Relaxed structures from a DFT study of Si at the Σ5 (001) twist grain boundary in fcc Ir

They can include metastable forms and reference structures, such as a clean host or a free molecule. Learned potentials proposed many of the starting structures, and made any amorphous part.

A slab (Ir139Si), relaxed in r2SCAN with the first 20 atoms held:
140
Lattice="6.0794 6.0794 0 -6.0794 6.0794 0 0 0 38.07" pbc="T T F"
Ir -0.622 1.843 17.868
Ir -3.026 3.053 17.868
Ir 3.053 3.053 17.868
Ir 0.588 4.247 17.868
Ir -1.816 5.457 17.868
Ir 4.263 5.458 17.868
Ir -0.622 7.922 17.868
Ir 0.588 10.327 17.868
Ir -4.258 6.689 18.172
Ir 1.821 6.69 18.172
Ir -1.219 3.65 19.899
Ir -1.219 9.73 19.899
Ir 0.013 1.208 20.204
Ir 2.418 2.418 20.204
Ir -4.856 4.882 20.204
Ir 1.223 4.883 20.204
Ir -2.451 6.092 20.204
Ir 3.628 6.093 20.204
Ir 0.013 7.287 20.204
Ir 2.418 8.497 20.204
Ir -0.657 1.84 6.52
Ir -3.059 3.066 6.521
Ir 3.049 3.095 6.517
Ir 0.621 4.234 6.521
Ir -1.781 5.461 6.52
Ir 4.277 5.495 6.519
Ir 1.82 6.69 6.523
Ir -0.636 7.885 6.519
Ir 0.592 10.285 6.517
Ir 1.231 2.394 8.283
Ir -1.219 3.65 8.334
Ir -3.67 4.907 8.283
Ir 2.43 4.862 8.337
Ir -6.04 6.097 8.282
Ir -0.008 6.084 8.338
Ir -2.478 7.282 8.282
Ir 3.649 7.296 8.338
Ir 1.211 8.518 8.337
Ir -1.219 9.73 8.329
Ir -0.601 1.827 10.248
Ir -1.837 5.473 10.248
Ir -4.259 6.69 10.236
Ir 1.821 6.69 10.247
Ir -3.042 9.112 10.248
Ir 0.604 10.347 10.248
Ir -3.043 3.043 10.255
Ir 0.605 4.257 10.255
Ir 4.255 5.473 10.256
Ir -0.614 7.906 10.256
Ir 1.208 2.432 12.181
Ir -1.219 3.65 12.171
Ir -3.647 4.868 12.181
Ir 2.447 4.87 12.175
Ir 0.001 6.062 12.175
Ir -2.438 7.302 12.18
Ir 3.64 7.317 12.175
Ir 1.194 8.51 12.175
Ir -1.219 9.73 12.171
Ir -0.001 12.157 12.18
Ir -0.614 1.819 14.095
Ir 3.029 3.046 14.096
Ir 0.62 4.255 14.096
Ir -1.824 5.481 14.096
Ir 4.255 5.487 14.097
Ir -4.259 6.69 14.102
Ir 1.821 6.69 14.097
Ir -0.614 7.893 14.097
Ir 3.021 9.125 14.096
Ir 0.612 10.333 14.097
Ir 1.214 2.424 16.035
Ir -1.219 3.65 15.998
Ir -3.652 4.876 16.034
Ir 2.429 4.878 16.035
Ir -6.072 6.083 16.035
Ir 0.009 6.081 16.034
Ir -2.446 7.297 16.035
Ir 3.633 7.299 16.034
Ir 1.212 8.502 16.035
Ir -1.219 9.729 15.999
Ir -1.825 1.839 22.035
Ir 0.595 3.042 22.036
Ir -3.034 4.258 22.037
Ir 3.047 4.257 22.035
Ir -0.612 5.462 22.035
Ir -1.825 7.916 22.035
Ir 0.595 9.121 22.038
Ir -0.614 11.542 22.034
Ir -4.26 6.689 22.076
Ir 1.822 6.69 22.077
Ir -0.016 1.216 23.974
Ir 2.425 2.442 23.974
Ir -1.218 3.652 23.969
Ir 1.217 4.855 23.974
Ir -2.424 6.085 23.977
Ir 3.655 6.084 23.978
Ir -0.012 7.295 23.976
Ir 2.427 8.524 23.976
Ir -1.22 9.729 23.971
Ir 1.214 10.936 23.975
Ir 0.603 3.035 25.887
Ir -3.043 4.267 25.889
Ir 3.041 4.261 25.892
Ir -0.601 5.476 25.892
Ir -4.262 6.686 25.901
Ir 1.822 6.69 25.898
Ir -1.833 7.905 25.889
Ir 4.242 7.911 25.893
Ir 0.604 9.114 25.89
Ir -0.605 11.551 25.89
Ir 0.002 1.214 27.814
Ir 2.434 2.439 27.813
Ir -1.224 3.645 27.808
Ir 1.207 4.869 27.813
Ir -2.435 6.081 27.823
Ir 3.645 6.082 27.821
Ir -0.003 7.303 27.83
Ir 2.424 8.516 27.829
Ir -1.214 9.727 27.823
Ir 1.211 10.939 27.83
Ir -1.816 1.82 29.74
Ir 0.604 3.044 29.742
Ir 3.028 4.262 29.739
Ir -0.619 5.464 29.74
Ir -4.253 6.7 29.742
Ir -3.046 4.254 29.764
Ir 5.468 5.47 29.765
Ir 1.819 6.692 29.766
Ir -1.822 7.908 29.764
Ir 0.604 9.124 29.772
Ir -0.004 1.233 31.565
Ir 2.412 2.431 31.565
Ir -1.203 3.652 31.567
Ir -4.849 4.913 31.636
Ir 1.215 4.85 31.565
Ir -2.435 6.082 31.569
Ir 3.644 6.082 31.57
Ir -0.019 7.25 31.636
Ir 2.476 8.498 31.635
Ir -1.268 9.746 31.638
Si 0.603 9.121 32.962

A slab (Ir139Si), relaxed in r2SCAN with the first 20 atoms held:
140
Lattice="6.0794 6.0794 0 -6.0794 6.0794 0 0 0 38.07" pbc="T T F"
Ir -0.622 1.843 17.868
Ir -3.026 3.053 17.868
Ir 3.053 3.053 17.868
Ir 0.588 4.247 17.868
Ir -1.816 5.457 17.868
Ir 4.263 5.458 17.868
Ir -0.622 7.922 17.868
Ir 0.588 10.327 17.868
Ir -4.258 6.689 18.172
Ir 1.821 6.69 18.172
Ir -1.219 3.65 19.899
Ir -1.219 9.73 19.899
Ir 0.013 1.208 20.204
Ir 2.418 2.418 20.204
Ir -4.856 4.882 20.204
Ir 1.223 4.883 20.204
Ir -2.451 6.092 20.204
Ir 3.628 6.093 20.204
Ir 0.013 7.287 20.204
Ir 2.418 8.497 20.204
Ir -0.594 1.813 6.487
Ir -3.04 3.042 6.498
Ir 3.024 3.034 6.487
Ir 0.603 4.257 6.497
Ir -1.845 5.487 6.488
Ir 4.253 5.473 6.498
Si -4.258 6.688 6.541
Ir 1.821 6.69 6.509
Ir -0.61 7.907 6.498
Ir 0.618 10.346 6.487
Ir 0.008 0.007 8.319
Ir 1.218 2.423 8.321
Ir -1.219 3.65 8.308
Ir -3.655 4.876 8.322
Ir 2.43 4.855 8.315
Ir -0.015 6.081 8.311
Ir -2.445 7.292 8.319
Ir 3.657 7.298 8.312
Ir 1.212 8.524 8.315
Ir -1.219 9.729 8.307
Ir 1.821 6.69 10.239
Ir -0.611 1.826 10.252
Ir 3.038 3.042 10.251
Ir 0.599 4.269 10.254
Ir -1.826 5.474 10.253
Ir 4.242 5.468 10.256
Ir -4.258 6.69 10.261
Ir -0.6 7.91 10.256
Ir 3.043 9.11 10.254
Ir 0.604 10.337 10.251
Ir 1.206 2.435 12.176
Ir -1.219 3.65 12.177
Ir -3.644 4.865 12.177
Ir 2.443 4.872 12.176
Ir 0.004 6.066 12.176
Ir 6.075 6.076 12.176
Ir -2.433 7.303 12.177
Ir 3.637 7.314 12.176
Ir 1.199 8.508 12.176
Ir -1.219 9.729 12.176
Ir -0.614 1.817 14.096
Ir 3.027 3.045 14.096
Ir 0.619 4.255 14.098
Ir -1.824 5.483 14.096
Ir 4.255 5.485 14.096
Ir -4.259 6.69 14.101
Ir 1.821 6.69 14.103
Ir -0.613 7.894 14.097
Ir 3.023 9.124 14.098
Ir 0.615 10.334 14.096
Ir 1.214 2.424 16.035
Ir -1.219 3.65 15.998
Ir -3.652 4.876 16.035
Ir 2.427 4.877 16.036
Ir -6.072 6.083 16.036
Ir 0.009 6.083 16.036
Ir -2.445 7.297 16.036
Ir 3.632 7.297 16.036
Ir 1.214 8.502 16.036
Ir -1.219 9.73 15.999
Ir -1.825 1.839 22.036
Ir 0.595 3.043 22.036
Ir -3.033 4.258 22.036
Ir 3.047 4.258 22.036
Ir -0.613 5.462 22.036
Ir -1.825 7.918 22.035
Ir 0.594 9.122 22.036
Ir -0.613 11.542 22.035
Ir -4.259 6.69 22.077
Ir 1.821 6.69 22.078
Ir -0.014 1.216 23.976
Ir 2.426 2.444 23.976
Ir -1.219 3.65 23.971
Ir 1.215 4.856 23.976
Ir -2.424 6.085 23.976
Ir 3.655 6.085 23.976
Ir -0.014 7.295 23.976
Ir 2.426 8.524 23.976
Ir -1.219 9.73 23.971
Ir 1.215 10.936 23.976
Ir 0.604 3.035 25.891
Ir -3.042 4.266 25.891
Ir 3.038 4.265 25.891
Ir -0.604 5.473 25.891
Ir -4.259 6.69 25.899
Ir 1.821 6.69 25.899
Ir -1.834 7.907 25.891
Ir 4.245 7.907 25.891
Ir 0.604 9.115 25.891
Ir -0.604 11.552 25.891
Ir -0.003 1.219 27.821
Ir 2.429 2.435 27.82
Ir -1.219 3.65 27.815
Ir -4.867 4.866 27.82
Ir 1.212 4.866 27.821
Ir -2.435 6.082 27.821
Ir 3.645 6.082 27.821
Ir -0.003 7.298 27.821
Ir 2.429 8.514 27.821
Ir -1.219 9.73 27.815
Ir -1.825 1.827 29.76
Ir 0.604 3.044 29.76
Ir -3.042 4.256 29.76
Ir 3.037 4.256 29.76
Ir -0.613 5.474 29.76
Ir 5.466 5.474 29.76
Ir -4.259 6.69 29.762
Ir 1.821 6.69 29.762
Ir -1.825 7.906 29.76
Ir 0.604 9.124 29.76
Ir -0.002 1.218 31.576
Ir 2.428 2.434 31.576
Ir -1.219 3.65 31.578
Ir -4.866 4.866 31.576
Ir 1.214 4.867 31.576
Ir -2.436 6.083 31.576
Ir 3.644 6.083 31.576
Ir -0.002 7.298 31.576
Ir 2.428 8.514 31.576
Ir -1.219 9.73 31.578
